Relaxed structures: Mo3Lu on amorphous ZrO2

The learned potential PET-MAD made the oxide and the electrode by melting and quenching. DFT then relaxed the atoms toward forces of 0.1 eV/Å.

A periodic stack of oxide and electrode (Lu16Mo47O84Zr42), relaxed in r2SCAN:
189
Lattice="10.5 0 0 0 10.5 0 0 0 25.8084" pbc="T T T"
Zr 4.054 10.038 0.082
Zr 6.188 4.922 0.193
Zr 7.931 1.486 0.274
Zr 6.969 8.043 0.332
O 0.414 5.005 0.435
O 1.65 1.802 0.628
Zr 3.569 2.876 0.605
O 7.323 3.441 0.93
O 7.293 10.06 0.88
Zr 10.196 6.665 1.059
O 5.022 8.566 1.099
O 9.745 2.527 1.212
O 2.386 9.822 1.215
O 4.748 1.135 1.434
O 4.425 4.576 1.604
O 6.294 6.411 1.561
O 2.519 7.15 1.726
O 10.414 10.453 1.803
O 8.362 7.952 2.054
O 9.022 5.372 2.286
Zr 4.4 6.933 2.316
O 7.796 1.422 2.473
Zr 0.987 1.681 2.578
Zr 8.57 9.876 2.59
O 2.795 2.774 2.724
Zr 8.443 3.436 2.678
Zr 1.856 8.692 2.888
O 0.14 7.512 3.034
Zr 5.7 0.95 3.257
O 10.282 2.966 3.654
O 3.735 8.34 3.707
O 1.548 0.18 3.82
O 6.023 2.962 3.796
Zr 4.019 4.04 3.819
O 6.822 9.857 3.771
Zr 8.966 6.523 3.944
O 5.185 5.894 4.069
O 2.589 5.367 4.192
O 9.337 10.304 4.432
O 8.25 4.412 4.537
O 4.357 0.456 4.584
O 7.654 7.535 5.093
O 1.615 8.533 5.24
O 10.342 5.904 5.286
Zr 10.224 3.749 5.552
Zr 1.859 6.461 5.642
O 4.084 3.24 5.684
Zr 3.689 9.431 5.671
Zr 0.538 10.383 5.661
Zr 6.772 3.243 5.79
Zr 5.792 6.83 5.767
Zr 7.639 9.76 5.759
O 6.896 1.209 5.948
O 0.748 1.938 5.906
O 5.693 8.943 6.134
O 3.751 7.123 6.355
O 1.492 4.357 6.562
O 6.374 5.102 6.613
O 2.435 0.226 6.735
O 8.737 3.124 6.671
O 9.51 9.553 6.738
Zr 2.603 2.426 6.852
Mo 6.665 1.238 8.145
Mo 5.668 9.494 8.187
Mo 8.698 2.416 8.629
Lu 1.173 5.058 8.568
Lu 3.704 7.321 8.614
Lu 6.962 5.062 8.677
Lu 9.415 9.943 8.76
Mo 2.608 10.306 8.862
Mo 4.052 3.639 9.52
Mo 9.452 6.987 9.595
Mo 4.566 1.095 9.769
Mo 1.889 2.37 9.792
Mo 6.649 7.938 9.848
Mo 9.608 3.999 10.224
Mo 1.391 8.476 10.255
Mo 7.17 10.426 10.702
Mo 4.588 9.184 10.888
Lu 6.836 2.914 11.026
Mo 2.688 5.458 10.999
Mo 5.187 5.917 11.133
Lu 9.915 1.121 11.33
Mo 7.795 5.95 11.41
Mo 8.917 8.569 11.44
Mo 0.173 6.306 11.564
Mo 4.048 3.064 11.876
Lu 2.453 0.406 12.048
Mo 1.324 3.436 12.036
Mo 2.837 7.703 12.215
Mo 5.666 0.618 12.466
Mo 9.223 4.01 12.694
Mo 0.554 8.641 13.101
Mo 6.691 4.739 13.315
Lu 6.252 8.127 13.376
Mo 4.222 5.455 13.475
Mo 9.04 9.866 13.802
Mo 7.886 1.623 13.912
Mo 8.933 6.737 13.885
Mo 0.02 2.147 14.101
Lu 1.131 5.422 14.146
Mo 2.473 2.581 14.433
Lu 4.096 10.307 14.718
Lu 5.323 2.85 14.787
Mo 2.802 7.703 14.899
Mo 1.385 0.126 15.178
Mo 8.616 3.965 15.248
Mo 0.326 8.355 15.619
Mo 6.599 5.857 15.722
Mo 6.705 10.492 15.754
Mo 3.554 4.898 15.949
Mo 9.66 6.141 16.194
Mo 7.951 8.336 16.168
Mo 4.692 7.74 16.416
Lu 9.46 0.531 16.64
Lu 0.679 3.581 16.71
Mo 1.962 6.424 17.039
Mo 2.592 9.497 17.319
Lu 3.426 2.046 17.513
Lu 6.879 2.665 17.472
Mo 5.04 10.025 17.715
Mo 5.185 5.259 17.986
Mo 7.755 5.566 17.977
Mo 6.513 7.742 18.134
Lu 10.417 8.222 18.491
O 9.701 0.327 18.793
O 0.691 3.151 18.799
O 5.314 3.39 19.135
O 1.65 6.752 19.076
O 1.857 9.494 19.335
O 7.79 2.014 19.418
O 9.486 6.344 19.372
Zr 7.648 10.253 19.467
O 5.659 0.342 19.572
Zr 0.522 5.102 19.613
Zr 3.472 7.61 19.558
O 3.114 2.095 19.712
Zr 9.806 2.146 19.811
O 4.2 5.724 19.828
O 6.801 8.491 20.002
Zr 3.745 0.184 20.242
Zr 6.947 3.673 20.376
O 9.395 8.773 20.382
Zr 3.654 3.839 20.6
Zr 8.066 7.088 20.719
O 9.477 3.934 20.8
O 1.88 4.827 21.126
Zr 0.579 9.667 21.168
O 4.244 8.818 21.305
O 10.185 1.143 21.485
O 7.363 5.298 21.551
O 1.675 8.053 21.595
O 2.271 0.205 21.772
O 5.343 3.927 21.817
O 7.639 10.418 21.827
O 7.628 2.621 22.184
O 6.531 7.549 22.234
O 4.851 0.928 22.254
O 3.12 3.13 22.543
Zr 5.985 9.487 22.542
O 9.251 6.5 22.567
O 3.832 6.212 22.794
Zr 8.802 4.322 22.856
Zr 5.824 5.872 22.955
Zr 2.925 8.128 23.126
O 10.177 9.561 23.069
Zr 8.914 0.889 23.151
Zr 2.624 1.355 23.323
Zr 2.111 5.004 23.301
Zr 5.692 2.47 23.372
O 0.239 4.329 23.484
O 7.046 4.512 23.997
O 1.674 6.842 23.99
Zr 9.376 7.886 23.978
O 0.795 1.439 24.071
O 4.763 9.101 24.121
O 7.622 8.79 24.229
O 6.894 1.155 24.309
O 9.004 2.75 24.383
O 2.387 9.787 24.433
O 4.019 1.38 24.818
O 5.838 6.611 24.857
O 4.956 3.635 24.994
O 2.365 3.771 24.972
O 9.301 0.343 25.161
Zr 0.322 3.219 25.347
O 8.6 6.675 25.539
Zr 0.723 10.294 25.608
O 0.095 8.352 25.675

A periodic stack of oxide and electrode (Lu16Mo47O84Zr42), relaxed in r2SCAN:
189
Lattice="10.5 0 0 0 10.5 0 0 0 25.6802" pbc="T T T"
O 4.055 2.947 0.128
Zr 8.512 9.106 0.122
O 8.976 4.22 0.152
Zr 6.744 5.948 0.164
O 0.666 0.666 0.344
Zr 7.97 2.331 0.286
Zr 1.755 5.404 0.328
Zr 3.89 8.244 0.44
Zr 2.163 2.057 0.66
O 6.145 1.493 0.824
O 8.601 0.466 0.984
O 5.071 6.571 1.006
O 6.642 4.054 1.122
O 6.945 8.817 1.459
O 8.14 6.419 1.619
O 2.641 6.839 1.613
O 2.005 3.883 1.659
O 0.276 5.887 1.812
O 3.828 1.135 1.912
Zr 5.056 3.15 1.908
O 9.63 8.805 1.905
Zr 5.818 10.384 2.145
O 8.831 2.6 2.23
Zr 10.249 0.373 2.26
Zr 9.133 4.707 2.254
O 4.24 9.018 2.468
O 1.395 1.655 2.685
O 1.359 9.566 2.811
Zr 0.812 7.575 2.871
O 4.06 4.584 3.057
Zr 4.234 6.604 3.175
Zr 7.886 7.931 3.157
O 5.998 2.007 3.326
O 6.277 6.659 3.444
Zr 2.883 0.227 3.547
Zr 1.889 3.627 3.708
O 7.103 9.803 3.7
O 10.376 3.853 3.8
O 7.815 4.461 3.952
O 9.685 0.846 4.136
O 9.696 7.303 4.062
O 2.377 7.17 4.156
O 3.229 2.257 4.385
Zr 8.536 2.526 4.375
O 4.539 0.035 4.849
Zr 5.123 2.153 5.23
Zr 6.73 5.692 5.285
O 4.594 6.344 5.274
O 7.419 7.76 5.364
O 1.892 10.479 5.418
O 1.922 4.645 5.479
O 7.119 1.444 5.625
Zr 7.064 9.861 5.799
O 5.692 3.979 5.864
O 9.687 2.593 6.136
Zr 2.742 6.442 6.148
O 9.138 9.684 6.088
Zr 0.097 0.642 6.217
O 8.618 5.507 6.397
Zr 9.21 7.528 6.529
O 0.693 6.936 6.567
Lu 0.117 4.576 6.837
Zr 3.46 10.182 6.776
O 4.361 1.654 7.102
O 5.539 9.642 7.145
O 3.087 8.229 7.255
Lu 5.093 4.452 7.924
Mo 8.789 2.279 8.143
Mo 8.991 9.743 8.34
Lu 1.183 8.203 8.404
Mo 6.514 8.155 8.432
Mo 2.722 2.264 8.503
Lu 5.928 0.897 8.599
Mo 8.07 5.508 8.588
Mo 0.74 0.815 9.113
Mo 3.891 7.114 9.179
Mo 2.307 5.061 9.278
Mo 10.239 3.244 9.753
Mo 7.197 3.431 9.813
Mo 0.087 6.145 10.073
Mo 6.143 6.237 10.235
Mo 8.714 8.046 10.164
Mo 8.61 0.841 10.256
Mo 4.722 3.023 10.483
Lu 3.36 10.124 10.535
Mo 6.394 9.158 10.632
Mo 2.347 2.607 10.888
Mo 0.342 9.359 11.029
Mo 8.648 5.378 11.265
Mo 3.698 5.235 11.442
Mo 2.008 7.257 11.353
Mo 6.138 1.387 11.767
Mo 0.453 1.19 11.987
Mo 8.647 2.698 12.123
Mo 4.491 7.548 12.203
Mo 6.38 4.407 12.28
Lu 0.767 4.308 12.545
Mo 7.034 7.378 12.585
Mo 3.191 1.28 12.932
Lu 8.493 10.215 12.955
Mo 5.33 9.964 13.171
Lu 10.148 7.412 13.288
Mo 2.401 9.255 13.345
Mo 4.023 3.549 13.549
Mo 8.371 4.977 13.992
Mo 6.492 2.569 14.153
Mo 5.553 5.596 14.384
Lu 2.582 6.139 14.447
Mo 9.256 2.385 14.515
Mo 0.771 0.415 14.63
Mo 4.606 8.461 14.929
Mo 7.448 7.409 15.021
Mo 1.953 3.121 15.217
Mo 10.448 4.645 15.459
Lu 3.67 0.942 15.679
Lu 7.082 0.085 15.818
Mo 2.018 8.6 15.827
Mo 9.958 9.2 16.04
Mo 9.662 6.755 16.162
Mo 4.343 3.968 16.334
Mo 0.254 1.715 16.587
Lu 7.399 4.22 16.744
Mo 4.829 6.412 16.706
Lu 1.923 6.191 17.722
Mo 1.064 10.165 17.726
Lu 7.323 8 17.774
O 6.477 10.248 17.83
Lu 4.162 9.361 17.858
Lu 2.518 2.67 18.346
Zr 5.771 1.646 18.483
O 7.453 2.914 18.589
O 5.311 7.744 18.763
Zr 4.699 4.749 19.17
O 2.501 4.666 19.308
O 1.159 6.876 19.643
O 4.433 2.675 19.725
O 0.397 10.081 19.809
O 4.973 0.025 19.876
O 0.114 3.026 19.852
O 7.655 7.913 19.956
Zr 8.543 3.225 20.236
O 9.254 5.197 20.224
Zr 8.973 9.568 20.405
Zr 0.839 4.966 20.493
Zr 5.626 8.689 20.493
O 6.588 4.846 20.685
Zr 1.663 8.606 20.655
O 9.012 1.202 20.901
O 3.701 7.999 20.971
O 2.529 0.092 21.078
Zr 0.815 1.364 21.067
Zr 7.861 6.311 21.256
Zr 4.149 1.312 21.384
O 2.442 2.607 21.382
O 9.987 8.147 21.429
O 6.368 2.028 21.456
O 7.325 9.772 21.76
O 4.239 4.98 22.059
O 1.752 5.883 22.127
O 6.055 7.407 22.102
O 8.23 3.483 22.296
O 0.504 3.747 22.379
Zr 5.979 3.837 22.605
Zr 3.678 6.821 22.684
O 0.343 0.489 22.767
Zr 7.833 1.235 22.756
O 9.058 5.995 22.84
O 1.84 8.406 22.814
O 5.021 0.073 22.948
O 4.25 2.668 23.115
Zr 2.51 3.925 23.107
Zr 0.154 7.267 23.272
Zr 6.196 8.948 23.613
Zr 9.645 4.113 23.841
O 6.553 5.092 24.012
O 6.592 2.333 24.114
O 4.543 7.835 24.175
O 9.123 2.143 24.267
Zr 1.294 10.11 24.336
O 7.587 10.312 24.313
O 3.016 5.611 24.389
O 10.083 8.754 24.493
O 2.83 0.905 24.665
O 0.284 5.823 24.661
Zr 4.878 1.288 24.77
O 7.36 7.697 24.782
O 1.446 3.463 24.855
O 2.12 8.642 25.462
O 5.099 9.87 25.622

A periodic stack of oxide and electrode (Lu16Mo47O84Zr42), relaxed in r2SCAN:
189
Lattice="10.5 0 0 0 10.5 0 0 0 25.9229" pbc="T T T"
O 4.713 2.626 0.041
Zr 7.313 5.857 0.408
Zr 9.044 9.104 0.414
Zr 10.122 4.149 0.518
Zr 3.782 7.432 0.56
O 2.735 0.506 0.677
O 8.795 2.402 0.727
O 4.965 9.152 0.686
O 1.361 2.786 0.8
Zr 6.633 2.422 1.111
O 1.989 8.236 1.091
O 0.141 0.024 1.222
O 5.438 6.397 1.152
O 7.587 7.805 1.224
O 1.128 5.18 1.364
O 6.588 4.329 1.726
O 8.87 5.302 1.712
O 5.398 0.976 1.768
O 9.99 7.945 1.871
O 8.073 10.241 1.934
O 3.561 4.052 1.973
Zr 1.95 9.893 2.249
Zr 6.09 9.647 2.415
Zr 9.53 1.311 2.519
Zr 1.007 6.749 2.632
O 3.399 6.841 2.646
O 10.114 3.299 2.816
Zr 1.838 3.374 2.896
Zr 5.016 5.3 2.869
O 7.645 2.191 3.019
O 1.232 1.184 3.343
Zr 8.387 7.482 3.271
Zr 8.108 4.178 3.421
O 3.803 9.733 3.365
O 7.169 5.939 3.639
O 1.53 8.518 3.759
O 6.402 8.324 3.852
O 1.649 5.015 3.982
O 6.019 0.386 4.149
O 5.857 3.777 4.052
O 10.021 6.508 4.066
O 3.263 2.77 4.443
O 9.279 0.869 4.513
Zr 3.433 7.793 4.524
Zr 4.097 0.947 4.728
O 4.428 5.87 4.766
O 8.659 8.375 5.096
Zr 7.306 1.494 5.213
O 8.237 3.483 5.347
Zr 0.618 0.946 5.447
Zr 4.782 3.975 5.722
O 2.594 0.214 5.815
O 1.974 7.077 5.893
O 0.739 2.87 5.976
O 5.309 1.918 6.051
Zr 1.422 4.78 6.065
Zr 10.311 7.654 6.09
O 4.628 8.278 6.089
Zr 6.759 8.414 6.157
O 7.396 10.356 6.385
O 0.154 9.699 6.508
O 10.13 5.56 6.588
O 7.576 6.641 6.85
O 3.308 4.839 6.968
Zr 8.143 4.681 7.068
O 6.107 4.203 7.173
Lu 3.375 7.098 7.672
Lu 8.929 10.21 7.891
Lu 1.932 10.266 7.89
Mo 0.706 2.595 8.168
Mo 0.088 5.36 8.712
Mo 2.65 4.109 8.822
Mo 8.154 7.32 8.758
Lu 5.932 2.903 8.947
Mo 9.002 2.494 9.175
Mo 0.221 7.962 9.353
Mo 6.058 8.526 9.611
Mo 4.591 0.14 9.66
Mo 5.173 5.83 9.831
Mo 8.182 4.811 10.103
Mo 2.985 8.741 10.1
Mo 2.579 1.588 10.195
Mo 7.188 0.38 10.307
Mo 2.006 6.06 10.332
Mo 0.277 0.273 10.383
Mo 8.813 9.172 10.982
Mo 9.771 6.474 11.202
Mo 3.524 3.799 11.331
Lu 0.461 3.536 11.378
Mo 6.99 6.913 11.405
Mo 8.093 2.354 11.561
Mo 4.104 7.07 11.718
Mo 5.122 1.516 11.835
Mo 5.912 4.352 11.761
Mo 3.111 10.243 12.156
Mo 5.826 9.222 12.276
Lu 0.974 8.308 12.546
Mo 10.299 0.613 12.769
Mo 8.349 4.88 12.878
Mo 2.532 5.616 13.236
Mo 7.687 0.261 13.331
Mo 2.108 1.845 13.296
Mo 8.435 7.95 13.332
Mo 6.67 2.881 13.767
Mo 0.045 5.491 13.871
Mo 3.951 3.665 14.037
Mo 3.775 8.403 13.96
Mo 9.584 2.562 14.277
Lu 5.866 6.187 14.311
Lu 4.78 0.665 14.704
Mo 1.83 10.422 14.881
Mo 1.404 3.619 15.015
Mo 9.825 9.928 15.209
Mo 6.992 9.014 15.309
Mo 8.213 4.393 15.548
Lu 1.614 7.282 15.578
Mo 9.134 7.282 15.586
Mo 7.469 1.262 15.95
Mo 5.905 3.393 16.052
Mo 4.241 8.444 16.286
Mo 10.109 1.6 16.574
Lu 3.814 5.159 16.821
Lu 2.757 1.972 17.108
Lu 10.495 4.813 17.306
Mo 5.737 10.066 17.335
Lu 7.009 6.691 17.59
Lu 1.366 9.572 17.761
Lu 8.585 9.851 18.024
Lu 7.703 3.126 18.363
Zr 3.901 7.634 18.826
O 7.774 5.297 19.175
O 3.77 5.409 19.245
O 4.622 9.573 19.244
O 3.207 2.492 19.265
O 1.944 7.92 19.311
O 10.354 9.562 19.318
O 0.284 4.891 19.471
O 5.926 7.232 19.584
Zr 2.167 4.107 19.827
O 6.128 3.255 20.031
O 7.967 0.251 20.085
Zr 3.567 0.668 20.057
Zr 10.073 1.067 20.264
O 8.801 2.842 20.34
Zr 5.793 5.264 20.259
Zr 6.296 9.26 20.476
Zr 9.136 5.107 20.742
Zr 0.77 8.405 20.841
O 5.463 0.662 21.011
O 1.006 2.344 21.114
Zr 7.064 1.874 21.229
O 2.421 9.933 21.174
O 9.895 6.965 21.532
O 2.345 4.618 21.788
O 7.312 5.209 21.751
O 10.361 9.982 21.772
O 4.868 8.602 21.901
O 4.859 5.728 22.053
O 7.434 8.764 22.186
O 9.91 4.531 22.532
O 1.839 7.531 22.616
O 8.483 1.073 22.654
Zr 1.079 3.346 22.903
O 6.741 2.783 22.996
Zr 3.103 9.265 23.007
Zr 9.003 9.634 23.223
Zr 3.234 5.926 23.342
Zr 6.194 4.677 23.45
Zr 10.384 6.361 23.592
Zr 6.015 8.398 23.694
O 4.291 4.284 24.004
O 4.766 10.149 23.98
O 1.398 5.103 24.112
O 1.827 10.263 24.139
O 3.989 7.724 24.247
O 2.304 2.43 24.296
Zr 8.216 2.105 24.429
O 6.55 6.494 24.432
O 9.961 8.192 24.403
O 10.258 2.779 24.543
O 7.538 9.15 24.767
O 9.519 0.3 24.913
O 7.254 3.969 25.185
O 9.357 5.631 25.165
Zr 0.998 1.079 25.368
O 6.75 1.167 25.404
O 3.196 5.797 25.56
Zr 4.601 0.578 25.758
Zr 3.123 3.783 25.775
